Relaxed crystal structures

PtBe4Zn (F-43m), relaxed in r2SCAN:
{"group": "F-43m", "cell": {"a": 6.147}, "sites": [["Pt", "4a", 0, 0, 0], ["Zn", "4c", 0.25, 0.25, 0.25], ["Be", "16e", 0.6252, 0.6252, 0.6252]]}

OsPtBeSi (P21), relaxed in r2SCAN:
{"group": "P2_1", "cell": {"a": 4.553, "b": 4.635, "c": 4.778, "beta": 88.51}, "sites": [["Pt", "2a", 0.1432, 0.135, 0.897], ["Os", "2a", 0.3597, 0.8689, 0.3895], ["Si", "2a", 0.8399, 0.8496, 0.5893], ["Be", "2a", 0.6395, 0.1682, 0.0796]]}

LiLuPt2Be8 (R3m), relaxed in r2SCAN:
{"group": "R3m", "cell": {"a": 4.456, "c": 22.131}, "sites": [["Pt", "3a", 0, 0, 0.997], ["Pt", "3a", 0, 0, 0.5028], ["Lu", "3a", 0, 0, 0.1245], ["Li", "3a", 0, 0, 0.6218], ["Be", "3a", 0, 0, 0.3093], ["Be", "3a", 0, 0, 0.8153], ["Be", "9b", 0.5012, 0.4988, 0.0537], ["Be", "9b", 0.4971, 0.5029, 0.5655]]}

LiLuPt3Be13 (P3m1), relaxed in r2SCAN:
{"group": "P3m1", "cell": {"a": 4.371, "c": 10.911}, "sites": [["Pt", "1a", 0, 0, 0], ["Be", "3d", 0.5022, 0.4978, 0.1091], ["Lu", "1a", 0, 0, 0.2621], ["Be", "1c", "2/3", "1/3", 0.3169], ["Pt", "1b", "1/3", "2/3", 0.3599], ["Be", "3d", 0.8317, 0.1683, 0.4845], ["Li", "1b", "1/3", "2/3", 0.6013], ["Be", "1a", 0, 0, 0.6409], ["Pt", "1c", "2/3", "1/3", 0.6814], ["Be", "3d", 0.1664, 0.8336, 0.7972], ["Be", "1c", "2/3", "1/3", 0.9034], ["Be", "1b", "1/3", "2/3", 0.952]]}

Li2HfPt3Be12 (Imm2), relaxed in PBEsol:
{"group": "Imm2", "cell": {"a": 13.141, "b": 4.369, "c": 6.181}, "sites": [["Hf", "2a", 0, 0, -0.0013], ["Li", "4c", 0.3322, 0, 0.0027], ["Pt", "2b", 0, 0.5, 0.7461], ["Pt", "4c", 0.1677, 0, 0.2542], ["Be", "4d", 0, 0.2537, 0.3868], ["Be", "8e", 0.328, 0.2472, 0.3714], ["Be", "4c", 0.087, 0, 0.6179], ["Be", "4c", 0.2501, 0, 0.6223], ["Be", "4c", 0.4122, 0, 0.6366]]}

Li4Lu2HfPt9Be38 (Imm2), relaxed in r2SCAN:
{"group": "Imm2", "cell": {"a": 13.224, "b": 4.386, "c": 18.674}, "sites": [["Hf", "2a", 0, 0, -0.0061], ["Be", "2a", 0, 0, 0.3445], ["Be", "2a", 0, 0, 0.6687], ["Li", "4c", 0.3388, 0, 0.0002], ["Li", "4c", 0.3363, 0, 0.3327], ["Lu", "4c", 0.3286, 0, 0.6674], ["Pt", "2b", 0, 0.5, 0.2554], ["Pt", "2b", 0, 0.5, 0.5882], ["Pt", "2b", 0, 0.5, 0.915], ["Pt", "4c", 0.1649, 0, 0.0783], ["Pt", "4c", 0.1638, 0, 0.4153], ["Pt", "4c", 0.1581, 0, 0.7494], ["Be", "4d", 0, 0.2433, 0.1254], ["Be", "4d", 0, 0.2479, 0.4593], ["Be", "4d", 0, 0.2499, 0.7904], ["Be", "8e", 0.3439, 0.2468, 0.1247], ["Be", "8e", 0.3246, 0.2473, 0.4537], ["Be", "8e", 0.3336, 0.2553, 0.7987], ["Be", "4c", 0.0796, 0, 0.2195], ["Be", "4c", 0.0795, 0, 0.5422], ["Be", "4c", 0.0861, 0, 0.8691], ["Be", "4c", 0.26, 0, 0.2151], ["Be", "4c", 0.2409, 0, 0.5365], ["Be", "4c", 0.2519, 0, 0.8739], ["Be", "4c", 0.4206, 0, 0.2094], ["Be", "4c", 0.4112, 0, 0.5372], ["Be", "4c", 0.4175, 0, 0.8781]]}

HfPt2Be8 (R3m), relaxed in PBEsol:
{"group": "R3m", "cell": {"a": 4.391, "c": 21.476}, "sites": [["Pt", "3a", 0, 0, 0.997], ["Pt", "3a", 0, 0, 0.4965], ["Hf", "3a", 0, 0, 0.1238], ["Be", "3a", 0, 0, 0.309], ["Be", "3a", 0, 0, 0.8132], ["Be", "9b", 0.5022, 0.4978, 0.0528], ["Be", "9b", 0.4971, 0.5029, 0.5662]]}

Li4Lu2HfPt9Be38 (P3m1), relaxed in r2SCAN:
{"group": "P3m1", "cell": {"a": 4.371, "c": 32.847}, "sites": [["Be", "3d", 0.5003, 0.4997, 0], ["Li", "1a", 0, 0, 0.0389], ["Be", "1c", "2/3", "1/3", 0.0529], ["Pt", "1b", "1/3", "2/3", 0.0715], ["Be", "3d", 0.8355, 0.1645, 0.1049], ["Lu", "1b", "1/3", "2/3", 0.1579], ["Be", "1a", 0, 0, 0.1798], ["Pt", "1c", "2/3", "1/3", 0.1986], ["Be", "3d", 0.1676, 0.8324, 0.2352], ["Lu", "1c", "2/3", "1/3", 0.2842], ["Be", "1b", "1/3", "2/3", 0.3014], ["Pt", "1a", 0, 0, 0.3145], ["Be", "3d", 0.4981, 0.5019, 0.3575], ["Li", "1a", 0, 0, 0.3966], ["Be", "1c", "2/3", "1/3", 0.4095], ["Pt", "1b", "1/3", "2/3", 0.4216], ["Be", "3d", 0.833, 0.167, 0.4617], ["Be", "1b", "1/3", "2/3", 0.4984], ["Be", "1a", 0, 0, 0.5137], ["Pt", "1c", "2/3", "1/3", 0.5266], ["Be", "3d", 0.1668, 0.8332, 0.5659], ["Li", "1c", "2/3", "1/3", 0.6052], ["Be", "1b", "1/3", "2/3", 0.6191], ["Pt", "1a", 0, 0, 0.6375], ["Be", "3d", 0.501, 0.499, 0.6728], ["Hf", "1a", 0, 0, 0.7203], ["Be", "1c", "2/3", "1/3", 0.7355], ["Pt", "1b", "1/3", "2/3", 0.7474], ["Be", "3d", 0.8317, 0.1683, 0.7926], ["Li", "1b", "1/3", "2/3", 0.8316], ["Be", "1a", 0, 0, 0.8443], ["Pt", "1c", "2/3", "1/3", 0.8556], ["Be", "3d", 0.1666, 0.8334, 0.8962], ["Be", "1c", "2/3", "1/3", 0.9334], ["Be", "1b", "1/3", "2/3", 0.948], ["Pt", "1a", 0, 0, 0.9606]]}

HfPt3Cu2Be12 (Imm2), relaxed in PBEsol:
{"group": "Imm2", "cell": {"a": 13.172, "b": 4.365, "c": 6.175}, "sites": [["Hf", "2a", 0, 0, -0.003], ["Cu", "4c", 0.3324, 0, 0.0025], ["Pt", "2b", 0, 0.5, 0.7505], ["Pt", "4c", 0.1661, 0, 0.2515], ["Be", "4d", 0, 0.256, 0.3893], ["Be", "8e", 0.3273, 0.2479, 0.3688], ["Be", "4c", 0.089, 0, 0.616], ["Be", "4c", 0.2504, 0, 0.6225], ["Be", "4c", 0.4122, 0, 0.6414]]}

Li5Lu3HfPt12Be49Zn2 (Pmm2), relaxed in r2SCAN:
{"group": "Pmm2", "cell": {"a": 13.307, "b": 4.399, "c": 12.508}, "sites": [["Hf", "1a", 0, 0, -0.0163], ["Lu", "1a", 0, 0, 0.4996], ["Li", "2e", 0.3409, 0, -0.0031], ["Zn", "2e", 0.3426, 0, 0.5084], ["Li", "1d", 0.5, 0.5, 0.2538], ["Be", "1d", 0.5, 0.5, 0.7574], ["Lu", "2f", 0.1749, 0.5, 0.2447], ["Li", "2f", 0.1755, 0.5, 0.7489], ["Pt", "1b", 0, 0.5, 0.3628], ["Pt", "1b", 0, 0.5, 0.8646], ["Pt", "1c", 0.5, 0, 0.1283], ["Pt", "1c", 0.5, 0, 0.6348], ["Pt", "2e", 0.1626, 0, 0.1134], ["Pt", "2e", 0.171, 0, 0.6247], ["Pt", "2f", 0.3363, 0.5, 0.3817], ["Pt", "2f", 0.3372, 0.5, 0.8736], ["Be", "2g", 0, 0.2469, 0.1787], ["Be", "2g", 0, 0.2569, 0.6923], ["Be", "4i", 0.3468, 0.2432, 0.1832], ["Be", "4i", 0.3407, 0.2531, 0.6928], ["Be", "2h", 0.5, 0.2533, 0.4421], ["Be", "2h", 0.5, 0.2527, 0.9359], ["Be", "4i", 0.1791, 0.2489, 0.4448], ["Be", "4i", 0.1791, 0.2507, 0.928], ["Be", "2e", 0.0853, 0, 0.3103], ["Be", "2e", 0.0934, 0, 0.8002], ["Be", "2e", 0.2643, 0, 0.3201], ["Be", "2e", 0.2577, 0, 0.808], ["Be", "2e", 0.4217, 0, 0.3149], ["Be", "2e", 0.4196, 0, 0.8146], ["Be", "2f", 0.0884, 0.5, 0.0493], ["Be", "2f", 0.0937, 0.5, 0.5724], ["Be", "2f", 0.2607, 0.5, 0.0509], ["Be", "2f", 0.2576, 0.5, 0.5699], ["Be", "2f", 0.4214, 0.5, 0.0599], ["Be", "2f", 0.4204, 0.5, 0.5701]]}

HfNiPtBe3 (P213), relaxed in PBEsol:
{"group": "P2_13", "cell": {"a": 6.454}, "sites": [["Pt", "4a", -0.0181, -0.0181, -0.0181], ["Hf", "4a", 0.2363, 0.2363, 0.2363], ["Ni", "4a", 0.625, 0.625, 0.625], ["Be", "12b", 0.6255, 0.1243, 0.1295]]}

Li5Lu3HfPt12Be51 (Pmm2), relaxed in r2SCAN:
{"group": "Pmm2", "cell": {"a": 13.245, "b": 4.378, "c": 12.456}, "sites": [["Hf", "1a", 0, 0, -0.016], ["Lu", "1a", 0, 0, 0.5005], ["Li", "2e", 0.341, 0, -0.0031], ["Be", "2e", 0.3456, 0, 0.5111], ["Li", "1d", 0.5, 0.5, 0.2562], ["Be", "1d", 0.5, 0.5, 0.7564], ["Lu", "2f", 0.1761, 0.5, 0.2466], ["Li", "2f", 0.1766, 0.5, 0.7481], ["Pt", "1b", 0, 0.5, 0.3632], ["Pt", "1b", 0, 0.5, 0.8639], ["Pt", "1c", 0.5, 0, 0.1289], ["Pt", "1c", 0.5, 0, 0.6275], ["Pt", "2e", 0.1631, 0, 0.1138], ["Pt", "2e", 0.1762, 0, 0.6224], ["Pt", "2f", 0.3372, 0.5, 0.388], ["Pt", "2f", 0.3376, 0.5, 0.873], ["Be", "2g", 0, 0.2474, 0.1795], ["Be", "2g", 0, 0.2579, 0.6923], ["Be", "4i", 0.3472, 0.2424, 0.1842], ["Be", "4i", 0.3414, 0.251, 0.6902], ["Be", "2h", 0.5, 0.2492, 0.4446], ["Be", "2h", 0.5, 0.2529, 0.9353], ["Be", "4i", 0.1813, 0.2471, 0.4464], ["Be", "4i", 0.1794, 0.2508, 0.9276], ["Be", "2e", 0.0858, 0, 0.3112], ["Be", "2e", 0.0938, 0, 0.7996], ["Be", "2e", 0.2661, 0, 0.3239], ["Be", "2e", 0.2584, 0, 0.807], ["Be", "2e", 0.4217, 0, 0.3179], ["Be", "2e", 0.4199, 0, 0.8133], ["Be", "2f", 0.0888, 0.5, 0.0502], ["Be", "2f", 0.095, 0.5, 0.5722], ["Be", "2f", 0.2607, 0.5, 0.0515], ["Be", "2f", 0.2598, 0.5, 0.569], ["Be", "2f", 0.4215, 0.5, 0.0605], ["Be", "2f", 0.4199, 0.5, 0.5685]]}

LiLuPt3Be13 (Imm2), relaxed in r2SCAN:
{"group": "Imm2", "cell": {"a": 13.241, "b": 4.375, "c": 18.656}, "sites": [["Lu", "2a", 0, 0, -0.004], ["Li", "2a", 0, 0, 0.3399], ["Be", "2a", 0, 0, 0.672], ["Be", "4c", 0.3408, 0, -0.0008], ["Li", "4c", 0.337, 0, 0.3333], ["Lu", "4c", 0.3285, 0, 0.6678], ["Pt", "2b", 0, 0.5, 0.2528], ["Pt", "2b", 0, 0.5, 0.5827], ["Pt", "2b", 0, 0.5, 0.9122], ["Pt", "4c", 0.1751, 0, 0.0779], ["Pt", "4c", 0.1664, 0, 0.4197], ["Pt", "4c", 0.1581, 0, 0.7486], ["Be", "4d", 0, 0.2453, 0.127], ["Be", "4d", 0, 0.2518, 0.4597], ["Be", "4d", 0, 0.25, 0.7908], ["Be", "8e", 0.3439, 0.2466, 0.1233], ["Be", "8e", 0.3246, 0.2479, 0.4548], ["Be", "8e", 0.3314, 0.255, 0.7992], ["Be", "4c", 0.08, 0, 0.2194], ["Be", "4c", 0.0805, 0, 0.5405], ["Be", "4c", 0.086, 0, 0.8692], ["Be", "4c", 0.2615, 0, 0.2145], ["Be", "4c", 0.2408, 0, 0.5375], ["Be", "4c", 0.2518, 0, 0.8761], ["Be", "4c", 0.421, 0, 0.209], ["Be", "4c", 0.4095, 0, 0.5378], ["Be", "4c", 0.4163, 0, 0.8786]]}
